Relaxed structures from a DFT study of randomly placed interstitial O atoms in VSi2 (P6222); 3.2 per 100 lattice sites

They can include metastable forms, forms that only their symmetry keeps from distorting, and reference structures, such as a clean host or a free molecule. Many lattices were held, and may come from another functional. Learned potentials proposed many of the starting structures, and made any amorphous part.

A periodic cell (6 O, 126 Si and 63 V atoms), relaxed in PBEsol with the lattice free:
195
Lattice="-11.4273 3.9591 0.0278 2.314 3.9512 -12.7502 -6.8383 -11.8699 -6.3616" pbc="T T T"
V -5.68 -5.952 -18.051
Si -7.955 -4.628 -18.07
V -10.266 -5.948 -18.05
Si -12.533 -4.584 -18.016
Si -14.848 -3.301 -18.014
Si -6.868 -5.3 -15.964
Si -6.854 -2.706 -15.964
Si -2.334 -2.678 -15.98
V -11.402 -0.158 -16.015
V -6.83 -7.911 -15.931
Si -9.126 -6.633 -15.929
Si -4.55 -6.625 -15.923
Si -11.405 -5.265 -15.911
V -13.692 -3.951 -15.89
V -9.124 -3.989 -15.944
V -4.564 -4.004 -15.935
Si -11.412 -2.713 -15.904
Si -4.537 -1.355 -15.896
Si -13.71 -1.312 -15.89
Si -9.142 -1.313 -15.903
V -6.82 -0.035 -15.919
O -11.362 1.428 -14.83
Si -5.796 -4.724 -13.891
Si -3.311 -3.472 -13.857
V -5.851 -1.916 -13.921
V -3.268 1.937 -13.901
Si -5.786 3.445 -13.856
Si -7.988 -8.535 -13.792
Si -10.227 -7.257 -13.79
Si -5.662 -7.296 -13.806
V -7.994 -5.959 -13.813
V -12.536 -5.929 -13.771
V -3.413 -5.946 -13.781
Si -14.849 -4.605 -13.768
Si -10.291 -4.605 -13.796
Si -12.527 -3.33 -13.772
Si -7.967 -3.341 -13.817
V -10.29 -1.937 -13.8
Si -8.013 -0.672 -13.817
Si -3.457 -0.555 -13.818
Si -5.719 0.614 -13.805
Si -10.124 0.667 -13.752
Si -1.04 0.664 -13.812
V -7.94 2.004 -13.793
Si -7.967 4.667 -13.751
Si -12.57 -0.737 -13.744
Si -10.191 3.434 -13.691
V -1.353 -1.925 -13.647
O -4.537 -2.78 -12.749
O -4.592 2.768 -12.71
Si -5.661 -8.561 -11.675
Si -10.224 -8.523 -11.662
Si -7.989 -7.266 -11.665
V -10.25 -5.932 -11.67
V -5.679 -5.943 -11.702
Si -12.514 -4.606 -11.658
Si -8.005 -4.636 -11.699
Si -5.792 -3.464 -11.696
Si -10.275 -3.311 -11.671
V -7.939 -1.996 -11.699
Si -10.292 -0.656 -11.674
Si -5.69 -0.626 -11.663
Si -8.087 0.654 -11.711
V -10.268 2.005 -11.657
V -1.162 2.016 -11.688
Si -7.978 3.344 -11.652
Si 1.189 3.336 -11.683
Si -1.106 4.626 -11.703
Si -12.574 -7.257 -11.649
V -14.823 -5.935 -11.644
Si -3.312 -4.73 -11.594
Si -14.846 -3.342 -11.644
V -12.537 -2.02 -11.628
V -3.208 -1.904 -11.618
Si -1.035 -0.582 -11.643
Si -12.534 0.621 -11.636
Si -3.391 0.623 -11.642
Si -3.316 3.44 -11.622
Si -10.263 4.666 -11.628
Si -5.792 4.722 -11.57
V -7.995 5.973 -11.631
V -5.863 1.885 -11.505
V -6.835 0.214 -9.675
Si -6.823 -10.576 -9.55
Si -9.106 -9.2 -9.555
V -11.409 -7.914 -9.553
Si -4.519 -6.632 -9.564
Si -11.402 -5.286 -9.574
Si -6.786 -5.284 -9.593
V -4.547 -3.941 -9.554
Si -6.833 -2.728 -9.606
Si -9.209 -1.281 -9.624
Si -4.454 -1.32 -9.599
V -2.231 0.012 -9.556
Si 0.037 1.339 -9.582
V -6.828 -7.91 -9.544
Si -13.687 -6.626 -9.521
Si -9.122 -6.611 -9.545
Si -15.96 -5.251 -9.521
V -13.676 -3.981 -9.528
V -9.071 -3.936 -9.546
Si -11.39 -2.701 -9.532
Si -2.212 -2.672 -9.538
Si -13.647 -1.329 -9.494
V -11.404 -0.006 -9.52
Si -9.133 1.318 -9.545
Si -4.513 1.321 -9.527
Si -11.363 2.69 -9.542
Si -2.263 2.661 -9.524
Si -6.877 2.766 -9.485
V -9.125 4.014 -9.523
V -4.572 3.979 -9.521
Si -6.876 5.313 -9.497
Si -9.137 6.652 -9.529
O -6.858 -1.325 -8.447
Si -10.254 -7.344 -7.451
V -7.8 -6.043 -7.544
Si -10.375 -4.488 -7.494
Si -3.327 -3.42 -7.454
Si -3.484 -0.508 -7.47
Si -1.016 0.755 -7.498
V -12.399 1.891 -7.509
V -10.243 -9.886 -7.44
Si -7.991 -8.593 -7.43
Si -12.573 -8.55 -7.417
Si -14.814 -7.267 -7.399
Si -5.605 -7.32 -7.44
V -17.104 -5.945 -7.403
V -12.492 -5.935 -7.406
Si -14.834 -4.628 -7.402
Si -5.669 -4.638 -7.444
Si -7.891 -3.354 -7.431
Si -12.574 -3.299 -7.397
V -14.807 -2.017 -7.404
V -10.22 -1.997 -7.425
Si -12.535 -0.682 -7.386
Si -8.117 -0.633 -7.358
Si -10.223 0.664 -7.428
Si -5.658 0.757 -7.384
V -7.963 1.939 -7.412
V -3.396 1.986 -7.399
Si -10.28 3.333 -7.401
Si -5.705 3.337 -7.392
Si -7.953 4.607 -7.395
V -10.242 5.952 -7.416
V -5.442 -2.058 -7.278
O -9.144 -5.193 -6.402
O -2.235 -1.173 -6.336
Si -5.694 -8.586 -5.302
Si -8.003 -7.356 -5.293
Si -12.632 -7.288 -5.288
V -5.79 -5.967 -5.335
V -14.858 -5.929 -5.262
Si -3.405 -4.669 -5.323
Si -12.524 -4.612 -5.309
Si -5.73 -3.371 -5.261
Si -14.878 -3.327 -5.283
Si -10.334 -3.232 -5.251
V -12.552 -1.985 -5.276
V -7.979 -2.019 -5.306
Si -10.254 -0.644 -5.282
Si -5.7 -0.622 -5.298
Si -8.003 0.664 -5.26
V -10.319 1.985 -5.289
V -5.71 2.018 -5.262
V -1.122 1.978 -5.321
Si -7.961 3.312 -5.284
Si -10.231 4.636 -5.292
V -10.428 -6.027 -5.193
Si -7.921 -4.554 -5.22
V -3.558 -2.085 -5.226
Si -1.004 -0.504 -5.245
Si -12.56 0.575 -5.249
Si -3.49 0.769 -5.228
V -4.521 -3.978 -3.166
Si -11.334 -2.673 -3.19
Si -6.862 -2.656 -3.156
Si -2.257 -2.567 -3.173
Si -9.123 -1.305 -3.2
Si -4.562 -1.257 -3.188
Si -13.626 -1.136 -3.198
V -6.846 0.017 -3.179
V -2.273 0.042 -3.169
Si -9.137 1.301 -3.162
Si -4.567 1.343 -3.172
Si -6.863 2.676 -3.159
V -9.129 3.96 -3.154
V -11.417 -0.003 -3.114
Si -11.404 2.663 -3.125
Si -3.438 -0.622 -1.063
Si -5.621 0.735 -1.11
Si -1.1 0.652 -1.064
V -1.133 -1.939 -1.042
V -7.995 1.979 -1.022
Si -10.299 3.338 -1.022

A periodic cell (6 O, 126 Si and 63 V atoms), relaxed in PBEsol with the lattice free:
195
Lattice="-2.2565 3.9588 12.7379 11.4409 -3.9587 6.3974 6.8509 11.8655 0.0179" pbc="T T T"
Si 3.437 4.592 1.046
Si 1.138 0.614 1.068
Si 5.713 8.558 1.075
V 8.002 9.881 1.088
Si 4.546 -1.323 3.156
V 2.294 -0.036 3.185
Si 4.551 1.25 3.17
Si 0.038 1.272 3.196
Si 2.321 2.569 3.225
Si 6.835 2.631 3.176
V 4.555 3.978 3.21
Si 2.267 5.129 3.178
Si 6.878 5.255 3.175
Si 4.67 6.629 3.183
Si 9.149 6.621 3.206
V 6.874 7.914 3.191
V 11.42 7.901 3.211
Si 4.616 9.204 3.198
Si 9.137 9.185 3.196
Si 6.875 10.575 3.201
Si 5.634 -0.774 5.234
V 5.57 2.038 5.222
V 10.09 2.048 5.224
Si 7.969 3.365 5.243
V 8.001 -2.006 5.321
Si 10.267 -0.821 5.258
Si 8.123 0.469 5.265
Si 3.434 0.602 5.306
V 1.148 1.964 5.33
Si 3.365 3.337 5.296
Si 12.569 3.379 5.308
Si 5.78 4.58 5.271
Si 10.298 4.652 5.3
V 8.008 5.94 5.303
V 12.565 5.942 5.318
Si 14.839 7.243 5.322
Si 5.737 7.315 5.314
Si 10.254 7.274 5.331
Si 12.594 8.523 5.325
Si 3.507 8.633 5.34
Si 8.02 8.575 5.31
V 5.735 9.913 5.318
V 10.28 9.851 5.299
Si 7.988 11.203 5.318
Si 5.767 12.513 5.343
Si 1.103 4.539 5.376
V 3.611 5.885 5.47
O 6.903 1.171 6.365
O 11.427 1.19 6.385
V 3.656 2.009 7.305
V 5.529 5.89 7.298
Si 1.09 3.369 7.407
Si 10.351 3.407 7.433
Si 8.051 4.528 7.357
Si 12.572 4.649 7.411
V 1.129 5.946 7.445
Si 8.166 7.285 7.415
Si 12.646 7.251 7.426
Si 14.901 8.5 7.439
Si 5.638 8.622 7.434
V 12.614 9.874 7.435
Si 10.312 11.123 7.411
Si 7.852 12.493 7.442
V 10.354 -1.998 7.451
Si 8.08 -0.816 7.517
Si 12.703 -0.755 7.549
Si 5.651 0.5 7.484
Si 10.223 0.483 7.501
V 8.241 2.01 7.515
Si 14.952 3.319 7.468
Si 5.767 3.38 7.462
Si 3.353 4.554 7.492
V 14.9 5.924 7.471
V 10.281 5.972 7.476
Si 17.206 7.244 7.477
Si 3.405 7.316 7.452
Si 10.339 8.574 7.462
V 3.418 9.922 7.464
V 7.993 9.886 7.478
Si 5.687 11.207 7.474
V 5.726 13.83 7.487
V 12.739 2.072 7.552
O 2.242 1.344 8.528
O 6.942 6.51 8.495
V 13.737 4.114 9.448
Si 6.906 2.586 9.542
Si 11.342 2.645 9.502
V 9.118 3.969 9.537
V 11.474 7.768 9.481
Si 13.881 9.2 9.514
Si 9.238 -1.323 9.608
V 6.912 -0.032 9.607
V 11.491 -0.017 9.626
Si 4.676 1.336 9.622
Si 9.192 1.267 9.627
Si 2.238 2.781 9.615
V 0.021 3.957 9.55
V 4.587 3.969 9.565
Si 6.922 5.118 9.627
Si 11.458 5.219 9.566
Si 2.275 5.319 9.57
Si 4.49 6.646 9.587
Si 13.76 6.66 9.581
V 2.27 7.933 9.573
V 16.067 7.903 9.588
Si 9.103 9.144 9.568
Si 4.54 9.218 9.572
Si 6.846 10.611 9.593
Si 11.537 10.677 9.552
V 4.546 11.872 9.595
Si 9.246 6.627 9.661
V 6.837 8.065 9.685
V 9.224 11.641 9.748
Si 6.731 13.174 9.671
O 13.643 2.601 10.698
O 11.596 9.279 10.71
Si 10.296 -0.663 11.737
Si 8.073 0.657 11.722
V 5.761 2.005 11.725
V 10.32 1.998 11.689
Si -1.136 3.296 11.68
Si 3.436 3.314 11.713
Si 7.982 3.314 11.689
Si 1.184 4.586 11.684
Si 5.732 4.609 11.717
Si 10.261 4.64 11.691
V 3.427 5.93 11.707
V 8.007 5.939 11.716
V 12.598 5.941 11.689
Si 1.177 7.233 11.698
Si 14.931 7.249 11.706
Si 5.685 7.251 11.689
Si 3.454 8.558 11.692
Si 8.017 8.558 11.738
V 5.696 9.883 11.692
V 14.893 9.883 11.713
Si 3.393 11.223 11.699
Si 5.694 12.508 11.735
Si 10.33 12.56 11.728
V 7.993 13.841 11.718
Si 12.409 3.344 11.751
Si 10.259 7.225 11.759
Si 12.807 8.547 11.774
V 10.141 9.996 11.803
Si 7.91 11.245 11.751
Si 12.646 11.335 11.8
Si 8.05 -0.642 13.832
Si 10.277 0.669 13.835
V 3.465 1.988 13.819
V 8.038 1.988 13.823
Si 1.197 3.305 13.797
Si 5.764 3.325 13.815
Si 10.329 3.322 13.825
Si 3.425 4.603 13.81
Si 8.003 4.603 13.81
V 1.193 5.911 13.809
V 5.726 5.941 13.808
Si 3.48 7.272 13.816
Si 8.052 7.26 13.831
Si 5.716 8.549 13.798
Si 10.309 8.576 13.83
Si 14.845 8.566 13.85
V 3.479 9.893 13.796
V 8.036 9.894 13.822
Si 5.767 11.209 13.828
Si 8.007 12.523 13.837
Si 5.73 0.683 13.853
Si 12.563 4.629 13.852
V 10.294 5.929 13.851
Si 12.602 7.262 13.858
V 12.604 9.911 13.86
Si 10.336 11.262 13.859
Si 6.861 2.642 15.912
V 4.58 3.923 15.907
V 9.152 3.951 15.931
Si 6.853 5.247 15.879
Si 11.438 5.269 15.942
V 6.891 7.914 15.92
V 11.449 7.934 15.944
Si 9.175 9.208 15.931
Si 9.167 1.298 15.954
Si 11.434 2.68 15.958
Si 9.161 6.614 15.957
Si 13.715 6.636 15.98
Si 13.73 9.21 15.968
Si 11.45 10.581 15.953
Si 15.998 10.587 15.976
V 13.74 11.863 15.96
Si 11.439 13.153 15.96
Si 10.417 4.468 18.032
Si 8.067 0.598 18.069
V 10.333 1.97 18.093
V 12.538 5.93 18.096
Si 12.617 8.564 18.079
V 14.875 9.884 18.093

A periodic cell (6 O, 126 Si and 63 V atoms), relaxed in PBEsol with the lattice free:
195
Lattice="-4.6281 0.0195 12.7692 11.3937 -3.9448 6.3155 6.854 11.8634 -0.0135" pbc="T T T"
Si 1.118 0.647 1.047
V 5.65 5.943 1.032
Si 5.737 8.586 1.024
V 8.003 9.893 1.044
Si 3.425 4.526 1.077
V 2.282 -0.194 3.035
Si 4.571 -1.317 3.135
Si 4.67 1.273 3.063
Si 6.885 2.689 3.133
Si 2.37 2.795 3.116
Si 6.855 5.281 3.128
Si 9.128 9.142 3.145
Si -0.067 1.272 3.163
V 4.569 3.95 3.201
V 9.115 3.979 3.171
Si 2.303 5.324 3.194
Si 4.571 6.611 3.201
Si 9.115 6.628 3.159
V 6.837 7.911 3.154
V 11.406 7.902 3.154
Si 4.561 9.193 3.162
Si 6.824 10.555 3.165
O 2.358 1.383 4.182
V 5.821 1.864 5.138
Si 5.722 -0.718 5.249
Si 12.435 3.439 5.235
Si 5.788 4.746 5.231
Si 14.818 7.282 5.231
Si 12.575 8.546 5.247
V 10.246 9.926 5.244
V 7.998 -1.987 5.263
Si 1.053 -0.689 5.311
Si 10.257 -0.66 5.262
Si -1.141 0.637 5.302
Si 3.562 0.588 5.283
Si 8.047 0.624 5.281
V 10.312 1.991 5.305
Si 7.932 3.344 5.292
Si 10.226 4.641 5.31
Si 1.135 4.651 5.318
V 12.552 5.928 5.278
V 3.41 5.988 5.334
V 7.989 5.971 5.273
Si 5.672 7.31 5.298
Si 10.229 7.289 5.279
Si 3.431 8.585 5.297
Si 7.986 8.567 5.281
V 5.686 9.894 5.293
Si 3.364 3.545 5.369
V 1.027 2.069 5.457
O 13.691 2.776 6.335
O 4.647 2.815 6.415
Si 12.537 -0.684 7.347
V 14.829 5.93 7.343
Si 12.579 7.286 7.346
Si 17.135 7.273 7.348
Si 14.826 8.547 7.341
V 5.689 -1.992 7.382
V 10.231 -1.982 7.364
Si 3.369 -0.661 7.398
Si 7.97 -0.667 7.407
Si 1.035 0.626 7.449
Si 5.704 0.571 7.358
Si 10.177 0.615 7.399
V -1.198 1.968 7.437
V 7.925 1.992 7.376
Si 10.27 3.327 7.407
Si 14.931 3.452 7.424
Si 7.995 4.661 7.395
Si 12.455 4.711 7.449
V 5.666 5.948 7.428
V 1.022 6.007 7.431
V 10.238 5.99 7.422
Si 3.404 7.335 7.431
Si 7.972 7.296 7.407
Si 5.64 8.58 7.426
Si 10.209 8.591 7.389
V 3.39 9.915 7.424
V 7.926 9.887 7.409
Si 5.672 11.223 7.419
V 12.388 1.881 7.485
V 3.216 1.959 7.48
Si 1.062 3.374 7.468
Si 5.814 3.468 7.538
Si 3.255 4.767 7.499
Si 6.932 -2.679 9.438
Si 4.487 1.291 9.421
V 11.389 7.788 9.397
Si 9.114 -1.286 9.508
Si 4.605 -1.185 9.464
V 11.414 -0.024 9.51
Si 9.106 1.321 9.508
Si 2.109 2.715 9.526
Si 11.386 2.689 9.51
V 9.104 3.983 9.517
V 13.669 3.986 9.512
V 4.465 4.127 9.497
Si 11.385 5.258 9.512
Si 9.061 6.636 9.536
Si 13.688 6.63 9.479
Si 4.503 6.679 9.548
V 6.791 7.92 9.534
V 15.97 7.897 9.468
Si 4.511 9.225 9.545
Si 9.02 9.206 9.513
Si 6.785 10.572 9.526
V -2.333 0.007 9.565
V 2.289 -0.01 9.563
V 6.771 0.029 9.558
Si -0.071 1.291 9.564
Si 6.91 2.621 9.556
V -0.09 3.988 9.605
Si 2.183 5.313 9.582
Si 6.814 5.26 9.552
V 2.236 7.954 9.558
O 11.472 9.332 10.609
O 4.476 2.529 10.696
V 10.36 1.926 11.535
V 7.943 -1.972 11.621
Si 10.204 -0.638 11.649
Si 8.022 0.591 11.63
Si 12.484 3.374 11.624
Si 7.879 3.485 11.633
Si 10.309 4.732 11.583
V 12.51 6.036 11.601
Si 14.827 7.261 11.598
Si 1.005 -0.629 11.665
Si -1.191 0.66 11.674
V 1.087 1.997 11.667
Si -1.236 3.295 11.702
Si 3.208 3.322 11.714
Si 1.104 4.625 11.697
Si 5.684 4.709 11.714
V 3.388 5.913 11.672
V 7.942 5.952 11.683
Si 1.073 7.304 11.688
Si 5.632 7.295 11.675
Si 10.158 7.266 11.664
Si 3.402 8.576 11.671
Si 7.932 8.558 11.651
Si 12.699 8.576 11.678
V 5.645 9.898 11.66
Si 3.354 11.231 11.683
V 3.201 -1.902 11.809
Si 5.704 -0.52 11.758
Si 3.292 0.558 11.771
V 5.932 1.967 11.878
O 9.109 2.806 12.761
Si 12.528 4.682 13.72
Si 7.897 -3.292 13.757
V 5.633 -1.957 13.803
Si 7.939 -0.664 13.778
Si -1.152 -0.65 13.759
Si 10.177 0.608 13.802
Si 1.095 0.651 13.776
V -1.185 1.97 13.792
V 3.359 1.992 13.822
Si 1.097 3.305 13.813
Si 5.628 3.379 13.831
Si 10.331 3.497 13.83
Si 3.339 4.627 13.817
V 5.622 5.985 13.826
V 10.204 5.956 13.769
Si 3.385 7.284 13.797
Si 7.945 7.313 13.792
Si 12.507 7.295 13.776
Si 5.624 8.569 13.789
Si 10.199 8.559 13.787
V 7.943 9.887 13.772
Si 3.372 -0.651 13.866
Si 5.559 0.64 13.875
V 7.763 1.925 13.872
Si 7.834 4.754 13.879
Si 6.787 -2.654 15.894
Si 4.51 -1.279 15.937
Si 9.059 -1.28 15.891
V 2.234 0.015 15.93
V 6.781 0.012 15.899
Si 9.043 1.355 15.898
Si 6.744 2.691 15.93
Si 11.352 2.708 15.885
V 9.051 4.016 15.915
Si 11.377 5.304 15.854
Si 9.056 6.632 15.904
Si 13.644 6.648 15.872
V 11.354 7.934 15.883
Si 9.072 9.202 15.902
Si 4.504 1.332 15.959
Si 6.745 5.294 15.963
V 10.327 1.918 17.903
Si 10.302 4.728 17.937
Si 5.666 -3.292 18.012
V 7.918 -1.972 18.009
Si 7.924 0.606 18
V 12.507 5.974 17.988

A periodic cell (126 Si and 63 V atoms), relaxed in PBEsol with the lattice free:
189
Lattice="-11.3217 3.9211 -0.0003 2.2647 3.9234 -12.6689 -6.7948 -11.7678 -6.3338" pbc="T T T"
V -10.19 -5.883 -17.947
V -5.661 -5.883 -17.947
Si -12.43 -4.562 -17.947
Si -7.901 -4.561 -17.947
Si -14.743 -3.284 -17.948
V -6.794 -7.845 -15.835
Si -9.058 -6.567 -15.835
Si -4.529 -6.566 -15.835
Si -11.322 -5.203 -15.836
Si -6.794 -5.202 -15.836
V -13.587 -3.924 -15.835
V -9.058 -3.923 -15.835
V -4.529 -3.923 -15.835
Si -11.322 -2.645 -15.835
Si -6.793 -2.644 -15.836
Si -2.264 -2.644 -15.835
Si -13.586 -1.28 -15.836
Si -9.058 -1.28 -15.836
Si -4.529 -1.28 -15.836
V -11.322 -0.001 -15.836
Si -7.953 -8.484 -13.725
Si -10.167 -7.205 -13.724
Si -5.638 -7.205 -13.723
V -12.456 -5.884 -13.724
V -7.927 -5.883 -13.724
V -3.398 -5.882 -13.724
Si -14.746 -4.562 -13.725
Si -10.217 -4.561 -13.725
Si -5.688 -4.561 -13.726
Si -12.431 -3.283 -13.724
Si -7.903 -3.283 -13.724
Si -3.374 -3.282 -13.724
V -10.191 -1.961 -13.724
V -5.662 -1.961 -13.724
V -1.134 -1.96 -13.724
Si -12.48 -0.639 -13.726
Si -7.952 -0.639 -13.726
Si -3.423 -0.638 -13.726
Si -10.167 0.64 -13.724
Si -5.638 0.64 -13.724
Si -1.109 0.64 -13.724
V -7.926 1.962 -13.725
V -3.398 1.962 -13.725
Si -10.216 3.283 -13.726
Si -5.687 3.284 -13.726
Si -7.902 4.562 -13.724
Si -10.166 -8.484 -11.612
Si -5.637 -8.484 -11.612
Si -12.48 -7.207 -11.613
Si -7.951 -7.206 -11.613
V -14.719 -5.884 -11.613
V -10.19 -5.884 -11.612
V -5.661 -5.883 -11.612
Si -12.429 -4.562 -11.612
Si -7.901 -4.562 -11.612
Si -3.372 -4.561 -11.612
Si -14.743 -3.284 -11.613
Si -10.215 -3.284 -11.614
Si -5.686 -3.283 -11.613
V -12.454 -1.961 -11.613
V -7.925 -1.961 -11.613
V -3.396 -1.96 -11.613
Si -10.165 -0.64 -11.612
Si -5.636 -0.639 -11.613
Si -1.107 -0.638 -11.612
Si -12.478 0.638 -11.614
Si -7.95 0.639 -11.614
Si -3.421 0.64 -11.614
V -10.189 1.961 -11.613
V -5.66 1.962 -11.613
V -1.131 1.962 -11.613
Si -7.9 3.283 -11.613
Si -3.371 3.284 -11.613
Si 1.158 3.284 -11.613
Si -10.214 4.561 -11.614
Si -5.685 4.562 -11.614
Si -1.156 4.562 -11.614
V -7.924 5.884 -11.613
Si -6.794 -10.49 -9.501
Si -9.059 -9.125 -9.501
V -11.323 -7.846 -9.501
V -6.794 -7.846 -9.501
Si -13.587 -6.568 -9.501
Si -9.058 -6.567 -9.501
Si -4.529 -6.567 -9.501
Si -15.852 -5.203 -9.501
Si -11.322 -5.203 -9.501
Si -6.794 -5.203 -9.502
V -13.587 -3.924 -9.501
V -9.058 -3.924 -9.501
V -4.529 -3.923 -9.501
Si -11.322 -2.645 -9.501
Si -6.793 -2.645 -9.501
Si -2.264 -2.644 -9.501
Si -13.586 -1.281 -9.502
Si -9.058 -1.28 -9.502
Si -4.529 -1.28 -9.502
V -11.322 -0.001 -9.501
V -6.793 -0.001 -9.501
V -2.264 0 -9.501
Si -9.057 1.277 -9.501
Si -4.529 1.278 -9.501
Si 0.001 1.279 -9.501
Si -11.322 2.642 -9.502
Si -6.792 2.643 -9.502
Si -2.264 2.643 -9.502
V -9.057 3.921 -9.502
V -4.528 3.922 -9.501
Si -6.792 5.2 -9.502
Si -9.057 6.565 -9.502
V -10.192 -9.806 -7.39
V -5.663 -9.806 -7.39
Si -12.482 -8.485 -7.391
Si -7.953 -8.484 -7.391
Si -14.696 -7.206 -7.389
Si -10.168 -7.206 -7.389
Si -5.639 -7.205 -7.389
V -12.456 -5.884 -7.39
V -7.927 -5.884 -7.39
V -3.398 -5.883 -7.39
Si -14.745 -4.563 -7.391
Si -10.217 -4.562 -7.391
Si -5.688 -4.562 -7.391
Si -12.431 -3.284 -7.389
Si -7.902 -3.283 -7.389
Si -3.374 -3.283 -7.389
V -10.191 -1.962 -7.39
V -5.662 -1.961 -7.39
V -1.134 -1.96 -7.39
Si -12.48 -0.64 -7.392
Si -7.952 -0.639 -7.391
Si -3.423 -0.639 -7.391
Si -10.166 0.639 -7.39
Si -5.637 0.64 -7.389
Si -1.109 0.64 -7.389
V -7.926 1.961 -7.39
V -3.398 1.962 -7.39
V 1.131 1.963 -7.39
Si -10.216 3.283 -7.392
Si -5.687 3.283 -7.391
Si -7.902 4.562 -7.39
Si -5.637 -8.484 -5.278
Si -12.479 -7.207 -5.279
Si -7.951 -7.207 -5.279
V -14.719 -5.885 -5.278
V -10.19 -5.884 -5.278
V -5.661 -5.884 -5.278
Si -12.429 -4.563 -5.278
Si -7.901 -4.562 -5.278
Si -3.372 -4.562 -5.278
Si -14.743 -3.285 -5.279
Si -10.215 -3.284 -5.279
Si -5.686 -3.284 -5.279
V -12.454 -1.962 -5.278
V -7.925 -1.962 -5.278
V -3.396 -1.961 -5.278
Si -10.165 -0.64 -5.278
Si -5.636 -0.639 -5.278
Si -1.107 -0.639 -5.278
Si -12.479 0.638 -5.279
Si -7.95 0.639 -5.279
Si -3.421 0.639 -5.28
V -10.189 1.961 -5.279
V -5.66 1.961 -5.279
V -1.131 1.962 -5.279
Si -7.9 3.283 -5.278
Si -10.214 4.561 -5.279
V -9.058 -3.924 -3.167
V -4.529 -3.924 -3.167
Si -11.322 -2.646 -3.167
Si -6.793 -2.645 -3.167
Si -2.265 -2.645 -3.167
Si -13.587 -1.281 -3.167
Si -9.058 -1.281 -3.167
Si -4.529 -1.28 -3.167
V -11.322 -0.002 -3.167
V -6.793 -0.001 -3.167
V -2.265 -0.001 -3.167
Si -9.057 1.277 -3.167
Si -4.529 1.278 -3.167
Si -11.322 2.641 -3.168
Si -6.793 2.642 -3.168
V -9.057 3.921 -3.167
V -1.134 -1.961 -1.056
Si -3.423 -0.64 -1.057
Si -5.638 0.639 -1.055
Si -1.109 0.64 -1.055
V -7.926 1.961 -1.056
Si -10.216 3.282 -1.057
